Relaxed crystal structures

Ag2BiCuO4 (P1), relaxed in r2SCAN:
{"group": "P1", "cell": {"a": 4.241, "b": 5.365, "c": 5.615, "alpha": 69.66, "beta": 73.79, "gamma": 90.38}, "sites": [["Ag", "1a", 0, 0, 0], ["Ag", "1a", 0.1941, 0.7666, 0.481], ["Cu", "1a", 0.5161, 0.5218, 0.9724], ["Bi", "1a", 0.7334, 0.2811, 0.4861], ["O", "1a", 0.4266, 0.2081, 0.267], ["O", "1a", 0.6724, 0.8252, 0.6681], ["O", "1a", 0.6329, 0.6727, 0.1871], ["O", "1a", 0.3381, 0.3521, 0.7873]]}

Ag2CuSbO4 (P1), relaxed in r2SCAN:
{"group": "P1", "cell": {"a": 5.021, "b": 5.21, "c": 5.46, "alpha": 63.99, "beta": 65.82, "gamma": 85.62}, "sites": [["Ag", "1a", 0, 0, 0], ["Ag", "1a", 0.1734, 0.7728, 0.5289], ["Cu", "1a", 0.3974, 0.6086, 0.9656], ["Sb", "1a", 0.7505, 0.3324, 0.4674], ["O", "1a", 0.1247, 0.2631, 0.2242], ["O", "1a", 0.494, 0.9899, 0.6446], ["O", "1a", 0.6042, 0.6397, 0.2249], ["O", "1a", 0.7864, 0.4114, 0.7626]]}

CuAu2AsO4 (P1), relaxed in r2SCAN:
{"group": "P1", "cell": {"a": 4.971, "b": 5.502, "c": 5.927, "alpha": 56.01, "beta": 60.82, "gamma": 73.3}, "sites": [["Au", "1a", 0, 0, 0], ["Au", "1a", 0.3226, 0.875, 0.3206], ["Cu", "1a", 0.3935, 0.607, 0.9451], ["As", "1a", 0.7403, 0.2566, 0.515], ["O", "1a", 0.1217, 0.2846, 0.2555], ["O", "1a", 0.6717, 0.9094, 0.6455], ["O", "1a", 0.5191, 0.4921, 0.3293], ["O", "1a", 0.7212, 0.3345, 0.7626]]}

CuAu2SbO4 (P1), relaxed in r2SCAN:
{"group": "P1", "cell": {"a": 4.674, "b": 5.71, "c": 6.157, "alpha": 56.33, "beta": 62.74, "gamma": 76.33}, "sites": [["Au", "1a", 0, 0, 0], ["Au", "1a", 0.2847, 0.8366, 0.34], ["Cu", "1a", 0.3435, 0.525, 0.9863], ["Sb", "1a", 0.6236, 0.1811, 0.5704], ["O", "1a", 0.0818, 0.2025, 0.3216], ["O", "1a", 0.5553, 0.8302, 0.6235], ["O", "1a", 0.5054, 0.5104, 0.2842], ["O", "1a", 0.6895, 0.2728, 0.8031]]}

Ag3SbO4 (P-43n), relaxed in r2SCAN:
{"group": "P-43n", "cell": {"a": 6.273}, "sites": [["Ag", "6d", 0.25, 0, 0.5], ["Sb", "2a", 0, 0, 0], ["O", "8e", 0.1749, 0.1749, 0.1749]]}
